Relaxed structures from a DFT study of an O vacancy holding one H in amorphous In-Ga oxide (In:Ga = 2:1)

They can include metastable forms and reference structures, such as a clean host or a free molecule. Learned potentials proposed many of the starting structures, and made any amorphous part.

A periodic cell (Ga24HIn48O107, charge +1), relaxed in HSE06:
180
Lattice="13.2072 0 0 0 13.2072 0 0 0 13.2072" pbc="T T T"
O 0.118 1.595 0.026
O 9.463 11.362 0.083
O 4.885 7.7 0.245
Ga 1.628 0.472 0.27
Ga 12.692 7.954 0.306
Ga 11.268 4.665 0.366
In 5.526 5.687 0.387
O 10.951 8.593 0.407
O 0.887 9.302 0.473
In 1.915 5.097 0.564
In 10.917 12.633 0.775
O 3.915 4.379 0.92
O 6.476 9.91 0.96
O 9.848 1.127 1.143
In 7.733 11.499 1.234
O 2.188 6.995 1.317
O 10.37 5.935 1.399
O 1.786 12.088 1.445
In 7.135 2.821 1.529
H 12.814 6.929 1.48
Ga 3.517 11.279 1.476
O 5.303 1.754 1.728
O 6.855 4.846 1.71
In 0.126 10.743 1.745
O 8.288 7.698 1.835
O 3.519 9.476 1.808
O 11.386 3.548 1.894
O 1.963 1.38 1.958
In 13.168 2.491 2.04
In 3.462 2.915 2.326
O 1.418 4.002 2.297
In 5.533 8.76 2.291
O 11.925 11.97 2.427
O 7.19 12.836 2.715
O 8.896 10.643 2.832
Ga 11.242 6.465 2.87
Ga 9.203 8.894 2.896
In 10.148 2.034 3.041
In 7.691 6.136 3.132
O 5.637 6.916 3.114
In 2.293 8.304 3.147
O 3.97 12.144 3.075
Ga 2.384 0.07 3.234
O 8.234 2.759 3.237
O 0.545 9.369 3.224
O 12.069 1.369 3.345
O 10.872 8.23 3.392
In 5.566 0.588 3.517
O 3.577 1.349 4.011
O 12.605 5.992 4.008
O 6.107 9.851 4.019
O 3.559 4.1 4.053
In 1.356 5.113 4.11
O 9.914 5.747 4.155
O 2.738 6.669 4.324
In 8.185 11.941 4.318
O 1.072 12.789 4.411
In 12.008 12.767 4.373
O 9.76 0.099 4.48
O 8.382 8.092 4.459
In 4.703 5.803 4.559
In 12.408 9.059 4.721
O 3.195 9.523 4.744
O 0.083 3.538 4.867
O 6.927 5.245 4.916
In 4.649 11.05 4.947
O 5.993 2.129 4.983
In 11.41 4.454 5.131
O 11.453 10.836 5.094
O 6.286 12.652 5.247
O 10.021 2.925 5.312
In 7.834 3.239 5.256
Ga 9.822 7.24 5.283
Ga 7.034 9.069 5.425
In 4.018 2.768 5.622
O 0.819 8.293 5.925
O 8.257 10.461 5.92
O 11.279 7.954 6.13
In 1.806 0.177 6.22
O 3.601 12.43 6.199
Ga 2.49 8.953 6.309
O 11.985 0.355 6.357
In 9.943 0.905 6.413
O 6.347 7.657 6.369
Ga 6.256 0.866 6.529
O 2.178 2.19 6.504
Ga 0.824 3.393 6.525
O 4.435 4.818 6.471
O 1.324 5.204 6.546
Ga 7.236 5.99 6.735
O 7.974 1.542 6.82
O 8.998 6.503 6.759
O 5.503 10.281 6.807
In 10.39 10.604 6.828
O 11.717 5.349 7.126
In 13.071 6.962 7.133
O 7.537 4.087 7.211
O 4.988 2.055 7.413
O 3.592 7.907 7.424
In 2.948 5.941 7.571
O 2.164 10.277 7.614
O 9.36 12.249 7.656
O 12.861 2.885 7.825
O 12.275 10.398 7.797
In 7.398 11.3 7.75
In 4.077 11.438 7.947
O 5.991 12.828 8.019
O 1.019 12.902 8.085
In 5.507 4.059 8.244
In 12.46 0.91 8.307
In 5.567 8.422 8.269
O 10.048 9.19 8.342
Ga 0.642 11.115 8.271
O 10.293 1.592 8.444
O 6.389 6.024 8.435
In 10.094 7.001 8.37
In 8.575 2.873 8.644
Ga 11.912 4.228 8.608
O 1.411 7.104 8.711
O 7.257 9.521 8.743
O 12.036 7.488 9.024
O 10.187 4.349 9.208
O 3.836 5.09 9.193
Ga 11.795 9.373 9.292
In 5.133 1.043 9.367
O 4.227 9.875 9.363
O 6.57 2.641 9.511
In 2.44 8.83 9.577
O 3.424 12.564 9.636
O 11.868 12.722 9.727
O 0.56 9.988 9.815
In 9.801 13.149 9.796
O 8.88 7.224 9.966
O 3.622 2.304 10.095
O 12.932 4.666 10.083
In 8.802 9.417 10.093
O 8.408 11.697 10.198
O 0.279 1.624 10.398
In 7.156 6.217 10.416
O 5.447 7.552 10.369
In 2.24 0.796 10.533
In 0.322 6.573 10.458
Ga 4.113 6.26 10.596
O 8.071 4.342 10.727
O 10.842 9.947 10.746
O 8.736 1.593 10.792
Ga 9.895 4.522 11.04
O 5.616 13.029 10.964
In 4.287 11.183 11.143
O 2.595 7.164 11.152
Ga 12.563 0.224 11.335
Ga 7.237 2.74 11.354
O 6.209 10.427 11.399
Ga 7.135 12.043 11.445
O 4.937 5.002 11.643
In 0.186 3.291 11.705
Ga 3.93 3.338 11.666
O 13.122 8.03 11.74
O 2.685 9.88 11.652
O 0.976 12.594 11.808
In 0.593 10.401 11.855
O 10.88 0.387 12.007
O 2.198 3.949 11.997
O 10.862 3.289 12.132
O 10.484 5.839 12.099
O 5.567 2.504 12.193
O 8.679 9.01 12.161
In 6.53 8.696 12.446
O 3.062 1.118 12.51
O 7.253 6.658 12.508
Ga 9.725 1.818 12.583
Ga 10.469 10.018 12.559
In 5.166 0.601 13.002
O 8.162 2.798 13.003
O 12.169 11.09 13.001
O 7.136 12.933 13.044
O 13.082 4.843 13.066
In 2.864 8.314 13.08
In 9.292 7.185 13.18
O 4.272 11.901 13.193

A periodic cell (Ga24HIn48O107, charge +1), relaxed in r2SCAN:
180
Lattice="13.2072 0 0 0 13.2072 0 0 0 13.2072" pbc="T T T"
O 12.955 0.813 0.018
O 9.914 5.3 0.018
O 4.337 11.99 0.014
Ga 12.631 7.591 0.184
O 4.804 7.739 0.239
O 0.68 8.986 0.175
Ga 1.536 0.373 0.288
O 9.736 11.434 0.299
O 12.905 3.828 0.431
In 5.432 5.725 0.37
In 1.619 5.127 0.472
O 3.783 4.264 0.614
In 11.231 12.858 0.848
O 6.549 9.91 0.944
Ga 11.349 4.709 0.977
O 10.035 1.321 1.053
In 7.86 11.514 1.194
O 1.732 11.935 1.286
In 7.148 2.856 1.43
O 2.178 6.944 1.425
Ga 3.501 11.319 1.445
O 12.177 6.348 1.516
In 0.087 10.549 1.614
O 5.306 1.798 1.722
O 6.759 4.861 1.686
O 3.48 9.51 1.804
O 8.689 7.548 1.853
O 1.812 1.383 1.957
In 3.453 2.957 2.245
In 5.503 8.852 2.272
In 13.193 2.687 2.373
O 1.538 4.123 2.359
O 11.953 11.769 2.478
O 11.266 3.849 2.633
O 7.246 12.869 2.693
Ga 9.318 8.902 2.949
O 8.826 10.599 2.88
O 5.73 6.984 3.04
O 3.94 12.208 3.046
O 11.996 1.223 3.094
In 10.04 1.95 3.102
In 7.739 6.146 3.062
O 0.594 9.268 3.122
O 8.166 2.803 3.209
Ga 11.602 6.788 3.175
In 2.384 8.304 3.229
O 11.107 8.544 3.222
Ga 2.392 0.149 3.264
In 5.609 0.635 3.49
O 3.586 1.445 3.932
O 3.723 4.181 3.967
O 6.099 9.884 4.031
O 10.116 5.971 4.107
In 1.55 5.2 4.163
In 8.179 11.943 4.336
In 12.043 12.759 4.342
O 12.856 6.197 4.37
O 1.08 12.776 4.385
O 9.759 0.13 4.476
O 2.929 6.774 4.513
O 8.457 8.102 4.483
O 0.131 3.449 4.65
In 4.881 5.875 4.573
In 12.504 9.294 4.729
O 3.174 9.654 4.764
In 11.434 4.395 4.892
O 7.058 5.297 4.88
O 6.005 2.14 5.009
In 4.671 11.13 4.967
O 11.408 10.934 5.173
O 10.015 2.899 5.285
In 7.843 3.245 5.281
O 6.294 12.688 5.251
Ga 7.048 9.065 5.402
Ga 9.809 7.246 5.465
In 4.023 2.81 5.589
O 0.843 8.402 5.892
O 8.242 10.452 5.951
O 11.279 8.135 6.06
In 1.713 0.145 6.248
O 3.588 12.511 6.186
O 12.12 0.419 6.312
O 6.296 7.63 6.29
Ga 2.471 9.103 6.333
In 10.009 0.883 6.446
O 2.174 2.167 6.421
Ga 0.789 3.332 6.377
O 4.487 4.861 6.439
O 1.396 5.105 6.375
Ga 6.263 0.912 6.564
Ga 7.256 6.011 6.776
O 5.484 10.332 6.843
O 8.009 1.559 6.867
O 11.723 5.312 6.928
O 9.001 6.569 6.93
In 12.989 6.952 6.914
In 10.344 10.441 6.868
O 7.475 4.127 7.21
O 4.961 2.106 7.423
In 2.941 6.022 7.401
O 3.567 8.039 7.478
O 9.425 12.22 7.647
O 12.821 2.875 7.672
O 2.083 10.38 7.674
O 12.265 10.315 7.822
In 7.404 11.352 7.799
In 4.061 11.553 7.966
O 6 12.896 8.048
O 1.055 12.926 8.161
In 5.454 4.139 8.257
In 5.569 8.488 8.262
In 12.507 0.943 8.363
Ga 11.801 4.19 8.437
O 10.026 9.02 8.404
Ga 0.508 11.187 8.435
O 10.396 1.576 8.454
O 6.384 6.131 8.465
O 1.347 7.079 8.474
In 8.591 2.882 8.7
In 10.04 6.714 8.724
O 7.29 9.514 8.71
O 10.074 4.461 8.994
O 3.77 5.226 9.101
O 12.043 7.398 9.129
Ga 11.747 9.269 9.286
In 5.099 1.164 9.396
In 2.443 8.862 9.389
O 4.199 9.992 9.389
O 6.5 2.812 9.538
O 3.477 12.739 9.631
O 12.018 12.585 9.698
In 9.875 13.11 9.778
O 12.912 4.588 9.86
O 0.54 9.847 9.884
In 8.787 9.466 10.13
O 8.377 11.712 10.134
O 3.627 2.453 10.228
In 0.491 6.432 10.278
O 8.813 7.282 10.271
O 0.203 1.641 10.424
O 5.41 7.658 10.391
In 7.052 6.201 10.483
Ga 4.058 6.359 10.515
In 2.227 0.953 10.563
O 8.609 1.623 10.588
O 10.851 9.979 10.733
O 8.144 4.437 10.839
H 10.829 5.94 10.951
O 2.523 7.315 10.97
O 5.635 13.168 11
In 4.247 11.305 11.155
Ga 7.22 2.813 11.334
Ga 9.958 4.689 11.325
O 6.177 10.534 11.338
Ga 12.566 0.173 11.388
Ga 7.136 12.134 11.404
In 13.081 3.373 11.579
O 4.881 5.116 11.581
O 1.138 12.582 11.573
O 10.904 3.153 11.735
O 10.714 0.298 11.774
O 2.757 9.958 11.829
In 0.75 10.554 11.828
Ga 3.81 3.457 11.882
O 1.942 4.05 11.888
O 8.618 9.215 12.238
O 5.582 2.639 12.285
O 0.209 6.348 12.313
Ga 9.757 1.797 12.422
In 6.405 8.784 12.365
O 2.96 1.219 12.62
O 7.15 6.761 12.557
Ga 10.562 10.119 12.559
O 8.202 2.707 12.929
O 12.277 11.104 12.941
In 5.188 0.688 13.014
In 9.181 7.281 13.006
O 7.221 12.956 13.032
In 2.784 8.273 13.11
O 11.015 8.398 13.183

A periodic cell (Ga24HIn48O107, charge +1), relaxed in HSE06:
180
Lattice="13.2072 0 0 0 13.2072 0 0 0 13.2072" pbc="T T T"
O 12.94 0.785 0.043
O 9.922 5.315 0.032
O 4.35 11.986 0.035
Ga 12.635 7.589 0.171
O 4.803 7.738 0.217
O 0.671 8.988 0.177
Ga 1.514 0.355 0.312
In 5.424 5.735 0.344
O 9.73 11.397 0.31
O 12.913 3.836 0.424
In 1.628 5.121 0.472
O 3.795 4.252 0.622
In 11.208 12.827 0.83
Ga 11.365 4.722 0.979
O 6.597 9.859 0.971
O 10.057 1.31 1.097
In 7.856 11.498 1.202
O 1.722 11.915 1.284
In 7.132 2.883 1.427
O 2.175 6.945 1.383
O 12.187 6.358 1.515
Ga 3.489 11.318 1.451
In 0.075 10.547 1.612
O 5.316 1.798 1.718
O 6.747 4.886 1.668
O 3.5 9.506 1.814
O 8.702 7.54 1.883
O 1.802 1.373 1.973
In 3.448 2.942 2.234
In 5.502 8.873 2.302
In 13.185 2.682 2.368
O 1.536 4.107 2.353
O 11.98 11.808 2.472
O 11.279 3.852 2.623
O 7.203 12.825 2.696
O 8.823 10.592 2.893
Ga 9.338 8.903 2.968
In 10.036 1.949 3.12
In 7.706 6.164 3.056
O 5.725 7.01 3.067
O 0.603 9.297 3.135
O 3.918 12.2 3.058
O 11.997 1.268 3.172
O 8.157 2.801 3.192
Ga 11.627 6.789 3.181
In 2.374 8.308 3.207
O 11.125 8.543 3.232
Ga 2.389 0.15 3.283
In 5.602 0.633 3.485
O 3.597 1.442 3.924
O 3.723 4.159 3.952
O 10.158 5.969 4.114
O 6.105 9.878 4.061
In 1.549 5.182 4.151
In 8.163 11.945 4.329
In 12.042 12.767 4.349
O 12.893 6.205 4.362
O 2.923 6.755 4.441
O 1.083 12.805 4.422
O 9.73 0.126 4.474
In 4.857 5.845 4.536
O 8.497 8.109 4.505
O 0.13 3.467 4.665
In 12.515 9.288 4.745
O 3.211 9.625 4.753
In 11.431 4.376 4.877
O 7.049 5.317 4.868
O 5.997 2.142 4.999
In 4.677 11.124 4.988
O 11.431 10.93 5.184
O 6.278 12.696 5.249
O 9.992 2.907 5.258
In 7.828 3.249 5.257
Ga 7.094 9.069 5.408
Ga 9.844 7.233 5.47
In 4.026 2.811 5.579
O 0.862 8.402 5.891
O 8.239 10.485 5.954
O 11.335 8.083 6.052
O 3.594 12.492 6.209
In 1.756 0.157 6.264
O 12.043 0.414 6.311
Ga 2.503 9.072 6.313
In 9.97 0.896 6.433
O 2.178 2.175 6.395
Ga 0.786 3.336 6.387
O 4.487 4.868 6.416
O 1.427 5.1 6.364
O 6.368 7.676 6.359
Ga 6.251 0.919 6.56
O 7.989 1.571 6.846
Ga 7.279 6.019 6.779
In 13.025 6.896 6.842
O 11.774 5.254 6.907
O 9.037 6.542 6.924
O 5.463 10.353 6.874
In 10.35 10.527 6.881
O 7.488 4.123 7.175
O 4.953 2.113 7.417
In 2.951 5.999 7.418
O 3.577 8.012 7.478
O 2.118 10.351 7.646
O 12.864 2.85 7.712
O 9.388 12.252 7.653
O 12.263 10.351 7.835
In 7.396 11.377 7.792
In 4.07 11.558 7.994
O 1.011 12.893 8.123
O 5.995 12.914 8.053
In 5.473 4.136 8.226
In 12.47 0.914 8.333
In 5.578 8.524 8.268
O 10.373 1.608 8.423
Ga 11.802 4.161 8.436
O 10.022 9.068 8.361
Ga 0.567 11.134 8.388
O 6.408 6.079 8.462
O 1.332 7.054 8.453
In 8.586 2.897 8.675
In 10.055 6.698 8.718
O 7.267 9.58 8.748
O 10.076 4.464 8.976
O 3.788 5.201 9.091
O 12.024 7.409 9.127
Ga 11.728 9.271 9.254
In 5.096 1.175 9.407
In 2.445 8.834 9.357
O 4.17 9.99 9.409
O 6.491 2.824 9.526
O 3.462 12.735 9.647
O 11.933 12.671 9.723
In 9.834 13.18 9.806
O 12.89 4.602 9.867
O 0.58 9.85 9.867
In 8.802 9.476 10.108
O 8.794 7.309 10.191
O 8.394 11.731 10.171
O 3.618 2.424 10.258
In 0.454 6.453 10.253
O 5.419 7.637 10.344
O 0.217 1.657 10.462
O 8.607 1.667 10.542
In 7.071 6.217 10.462
Ga 4.065 6.354 10.491
In 2.221 0.939 10.608
O 10.861 9.946 10.728
O 8.133 4.453 10.868
H 10.777 5.964 10.946
O 2.535 7.325 10.933
O 5.627 13.159 10.997
In 4.23 11.298 11.176
Ga 7.228 2.812 11.322
Ga 9.94 4.694 11.349
Ga 12.543 0.209 11.394
O 6.148 10.522 11.37
Ga 7.117 12.112 11.409
In 13.095 3.398 11.573
O 4.858 5.123 11.587
O 1.089 12.573 11.559
O 10.69 0.329 11.821
O 10.905 3.178 11.772
In 0.738 10.551 11.819
Ga 3.821 3.465 11.88
O 1.951 4.04 11.911
O 2.746 9.984 11.886
O 8.626 9.189 12.21
O 5.585 2.625 12.272
O 0.212 6.362 12.284
In 6.421 8.783 12.381
Ga 9.787 1.83 12.492
O 7.158 6.771 12.538
Ga 10.557 10.096 12.549
O 2.944 1.17 12.644
O 8.189 2.668 12.935
O 12.266 11.072 12.945
In 5.194 0.679 13.012
In 9.176 7.284 13.042
O 7.2 12.92 13.039
In 2.787 8.275 13.094
O 11.009 8.382 13.184

A periodic cell (Ga24HIn48O107, charge +1), relaxed in r2SCAN:
180
Lattice="13.2072 0 0 0 13.2072 0 0 0 13.2072" pbc="T T T"
In 2.715 8.252 0.03
Ga 1.78 0.429 0.128
O 0.074 3.92 0.173
O 10.941 8.605 0.161
O 0.588 8.951 0.196
O 13.021 0.899 0.263
O 4.746 7.663 0.263
O 9.768 11.529 0.313
In 5.538 5.683 0.401
Ga 11.548 4.366 0.685
In 1.95 5.024 0.689
O 3.935 4.338 0.935
O 6.363 9.925 0.904
In 11.293 12.883 1.048
O 11.677 6.189 1.118
Ga 3.396 11.231 1.14
In 7.875 11.358 1.198
O 9.95 1.244 1.272
O 2.029 6.908 1.496
O 1.69 11.948 1.52
In 7.225 2.817 1.638
O 7.019 4.847 1.591
In 0.125 10.472 1.654
O 2.062 1.302 1.82
O 5.394 1.763 1.779
O 8.688 7.442 1.862
O 3.44 9.461 1.865
In 0.086 2.375 2.022
In 5.438 8.754 2.249
In 3.536 2.845 2.366
O 11.477 3.64 2.368
O 1.521 3.898 2.443
O 11.91 11.588 2.552
O 7.318 12.794 2.678
O 8.891 10.499 2.849
Ga 11.455 6.434 2.925
Ga 9.305 8.795 2.947
O 4.042 12.064 2.891
O 5.666 6.853 3.01
O 12.111 1.07 3.096
In 7.701 6.081 3.141
Ga 2.419 13.123 3.103
In 10.209 1.955 3.244
In 2.344 8.216 3.249
O 0.539 9.146 3.17
O 8.346 2.887 3.309
O 10.989 8.184 3.407
In 5.596 0.452 3.462
O 3.58 1.267 3.966
O 10.038 5.714 4.05
O 6.107 9.785 3.978
O 3.693 4.086 4.069
In 1.462 5.035 4.227
O 12.75 6.016 4.156
In 8.25 11.87 4.313
O 8.381 7.986 4.43
In 12.152 12.62 4.392
O 1.154 12.735 4.395
O 9.864 0.025 4.505
O 2.829 6.641 4.498
In 4.793 5.831 4.627
O 3.187 9.513 4.746
In 12.484 8.969 4.762
O 6.048 2.037 4.933
O 0.107 3.389 4.88
O 6.935 5.199 4.916
In 4.65 11.027 4.865
In 11.482 4.381 5.109
O 6.35 12.568 5.221
O 10.104 2.826 5.348
In 7.85 3.187 5.324
Ga 9.857 7.175 5.257
O 11.641 10.762 5.27
Ga 7.011 9.036 5.416
In 4.07 2.708 5.602
O 8.3 10.37 5.898
O 0.817 8.218 6.011
In 1.852 0.165 6.205
O 11.255 7.915 6.186
O 3.705 12.478 6.157
O 6.256 7.577 6.284
Ga 2.451 8.996 6.303
O 12.132 0.281 6.399
Ga 6.297 0.802 6.491
In 10.032 0.812 6.462
O 2.228 2.181 6.531
O 4.423 4.811 6.53
O 1.296 5.135 6.519
Ga 0.81 3.314 6.571
Ga 7.21 5.965 6.744
O 8.972 6.47 6.711
O 5.536 10.207 6.746
O 8.026 1.5 6.832
In 10.633 10.617 7.008
O 11.642 5.247 7.143
O 7.544 4.096 7.236
In 13.007 6.861 7.203
O 5.064 2.043 7.36
O 2.146 10.432 7.444
O 3.491 7.954 7.494
In 2.88 5.95 7.561
In 7.477 11.27 7.688
O 9.454 12.209 7.656
O 12.882 2.903 7.924
In 4.173 11.439 7.901
O 6.065 12.793 7.996
O 12.491 10.418 8.172
O 1.183 13.109 8.22
In 5.431 4.148 8.303
In 9.988 7.054 8.337
In 5.541 8.406 8.278
In 12.474 0.912 8.415
O 10.375 1.545 8.45
O 10.101 9.216 8.431
O 6.403 6.119 8.464
Ga 0.84 11.292 8.494
In 8.58 2.81 8.658
Ga 11.85 4.222 8.71
O 7.247 9.518 8.748
O 1.311 6.967 8.757
O 11.887 7.336 9.081
O 3.815 5.269 9.236
In 5.158 1.14 9.292
O 4.171 9.862 9.323
O 10.109 4.305 9.368
In 2.301 8.804 9.365
O 6.523 2.819 9.499
Ga 11.83 9.259 9.491
O 3.693 12.783 9.592
O 11.974 12.704 9.904
In 9.868 0.006 9.962
O 3.585 2.462 9.964
O 8.793 7.271 10.008
O 1.812 10.842 10.019
In 8.774 9.539 10.135
O 12.861 4.721 10.176
O 8.388 11.753 10.181
In 2.166 0.887 10.264
O 0.156 1.699 10.415
O 5.403 7.661 10.438
In 6.997 6.189 10.526
O 0.209 8.945 10.477
O 8.749 1.823 10.623
Ga 3.975 6.368 10.716
In 0.204 6.741 10.669
O 10.756 9.984 10.826
O 6.062 0.431 10.981
H 9.746 6.737 10.95
In 3.869 11.229 11.022
O 7.915 4.402 11.114
Ga 9.738 4.504 11.193
O 2.595 7.528 11.166
Ga 7.094 2.665 11.327
Ga 7.02 12.104 11.332
O 5.821 10.705 11.373
In 0.696 3.407 11.454
Ga 12.589 0.323 11.565
Ga 3.82 3.412 11.642
O 5.018 5.131 11.597
O 1.184 12.736 11.719
O 2.35 4.664 11.801
O 10.189 6.231 11.754
In 0.767 10.531 11.807
O 10.744 0.538 11.937
O 2.338 1.963 12.247
O 8.318 9.308 12.159
O 5.403 2.657 12.262
In 6.191 8.826 12.267
O 10.497 3.549 12.582
O 7.147 6.838 12.566
O 2.855 10.289 12.597
Ga 10.734 10.305 12.622
Ga 9.643 1.801 12.726
O 12.367 11.262 12.938
O 7.876 2.257 13.012
In 9.077 7.546 13.049
In 5.434 0.723 13.06
Ga 12.464 7.545 13.057
O 3.732 12.711 13.147
O 7.109 12.687 13.065

A periodic cell (Ga24HIn48O107, charge +1), relaxed in HSE06:
180
Lattice="13.2072 0 0 0 13.2072 0 0 0 13.2072" pbc="T T T"
In 2.766 8.282 0
Ga 1.776 0.471 0.145
O 0.113 3.946 0.143
O 3.635 12.784 0.093
O 10.972 8.604 0.183
O 0.632 8.972 0.209
O 12.995 0.901 0.303
O 4.794 7.641 0.269
O 9.762 11.53 0.266
In 5.544 5.656 0.372
Ga 11.618 4.397 0.687
In 1.98 5.011 0.688
O 3.944 4.268 0.916
O 6.539 9.795 0.919
In 11.283 12.844 1.018
O 11.74 6.209 1.132
Ga 3.32 11.236 1.168
In 7.878 11.373 1.17
O 9.966 1.198 1.358
O 2.081 6.912 1.436
O 6.967 4.83 1.607
O 1.633 11.904 1.613
In 7.188 2.808 1.672
In 0.089 10.439 1.689
O 5.39 1.738 1.784
O 8.758 7.365 1.821
O 3.441 9.451 1.847
O 2.006 1.295 1.865
In 0.072 2.359 2.086
In 5.425 8.734 2.205
O 11.498 3.603 2.326
In 3.514 2.827 2.384
O 1.515 3.901 2.447
O 11.908 11.621 2.549
O 7.249 12.725 2.666
O 8.909 10.479 2.801
Ga 11.473 6.415 2.934
Ga 9.286 8.768 2.892
O 3.998 12.05 2.933
O 5.654 6.861 3.031
In 7.661 6.086 3.113
Ga 2.376 13.11 3.138
In 2.315 8.207 3.22
O 0.473 9.07 3.174
O 12.128 1.123 3.264
In 10.208 1.942 3.303
O 8.331 2.843 3.321
In 5.564 0.43 3.483
O 10.933 8.134 3.485
O 6.016 9.741 3.937
O 3.563 1.269 3.966
O 10.074 5.652 4.036
O 3.698 4.082 4.069
In 1.455 5.027 4.234
O 12.766 6.004 4.156
O 8.342 7.923 4.344
In 8.238 11.837 4.277
In 12.13 12.59 4.407
O 9.818 0.017 4.505
O 2.809 6.627 4.451
O 1.128 12.781 4.474
In 4.776 5.833 4.625
O 3.126 9.496 4.739
In 12.464 8.924 4.818
In 4.61 10.989 4.843
O 6.021 2.032 4.93
O 0.115 3.417 4.923
O 6.937 5.189 4.901
In 11.483 4.377 5.154
Ga 9.855 7.147 5.172
O 6.353 12.57 5.222
In 7.813 3.189 5.321
Ga 6.977 8.971 5.311
O 11.671 10.726 5.273
O 10.093 2.819 5.369
In 4.081 2.728 5.605
O 8.18 10.32 5.765
O 0.798 8.228 6.078
O 3.754 12.482 6.122
In 1.952 0.191 6.23
O 11.25 7.8 6.193
O 6.237 7.565 6.255
Ga 2.444 8.993 6.324
Ga 6.256 0.786 6.501
In 9.899 0.806 6.468
O 2.245 2.207 6.525
O 4.427 4.824 6.529
Ga 0.824 3.33 6.607
O 1.331 5.138 6.567
O 11.869 13.157 6.565
Ga 7.225 5.971 6.723
O 8.971 6.506 6.667
O 5.487 10.192 6.727
O 7.958 1.543 6.829
O 11.707 5.204 7.147
In 10.917 11.038 7.126
O 7.536 4.101 7.24
In 13.044 6.823 7.242
O 5.041 2.029 7.37
O 2.216 10.472 7.423
O 3.49 7.956 7.515
In 7.434 11.209 7.532
In 2.904 5.955 7.605
O 9.295 12.22 7.577
O 12.846 2.833 7.891
In 4.206 11.445 7.875
O 6.065 12.774 8.009
In 10.026 7.39 8.133
O 1.114 13.156 8.169
In 5.453 4.147 8.286
In 5.556 8.43 8.253
O 12.623 10.523 8.257
In 12.393 0.878 8.433
O 6.415 6.127 8.431
O 10.207 9.47 8.373
O 10.301 1.497 8.46
Ga 0.999 11.34 8.518
In 8.534 2.794 8.663
Ga 11.847 4.181 8.699
O 7.28 9.527 8.707
O 1.336 6.979 8.805
O 11.897 7.432 9.035
O 3.858 5.25 9.241
In 5.124 1.116 9.324
O 4.215 9.88 9.318
O 10.152 4.135 9.402
In 2.36 8.8 9.437
O 3.547 12.805 9.431
O 6.448 2.801 9.525
Ga 11.902 9.332 9.5
O 8.892 7.35 9.865
O 3.565 2.444 9.995
O 11.877 12.774 9.979
In 9.793 0.088 10.075
O 12.881 4.74 10.126
In 8.823 9.622 10.082
O 1.886 10.847 10.059
In 2.143 0.912 10.283
O 8.395 11.782 10.277
O 0.155 1.738 10.434
In 7.137 6.285 10.417
O 5.467 7.622 10.415
O 0.264 8.98 10.505
O 8.556 1.763 10.566
In 0.142 6.771 10.644
Ga 4.054 6.342 10.717
H 9.815 6.789 10.835
O 10.794 9.975 10.832
O 7.965 4.456 11.002
In 3.97 11.313 10.969
O 5.552 13.179 11.009
Ga 9.792 4.534 11.163
O 2.711 7.542 11.179
Ga 7.127 2.797 11.349
In 0.719 3.459 11.427
Ga 6.964 12.025 11.357
O 5.832 10.582 11.458
Ga 12.568 0.401 11.59
O 5.014 5.062 11.627
Ga 3.836 3.395 11.658
O 10.208 6.279 11.652
O 1.147 12.774 11.733
O 2.371 4.659 11.807
In 0.816 10.573 11.839
O 10.72 0.682 11.98
O 8.38 9.249 12.085
O 5.445 2.541 12.186
O 2.339 1.974 12.268
In 6.265 8.75 12.275
O 7.202 6.783 12.508
O 10.506 3.627 12.61
O 2.91 10.35 12.584
Ga 10.745 10.284 12.617
Ga 9.693 1.898 12.892
O 7.949 2.419 13.039
In 9.122 7.53 13.012
O 12.373 11.236 12.964
O 7.115 12.746 13.035
In 5.376 0.675 13.076
Ga 12.515 7.575 13.063
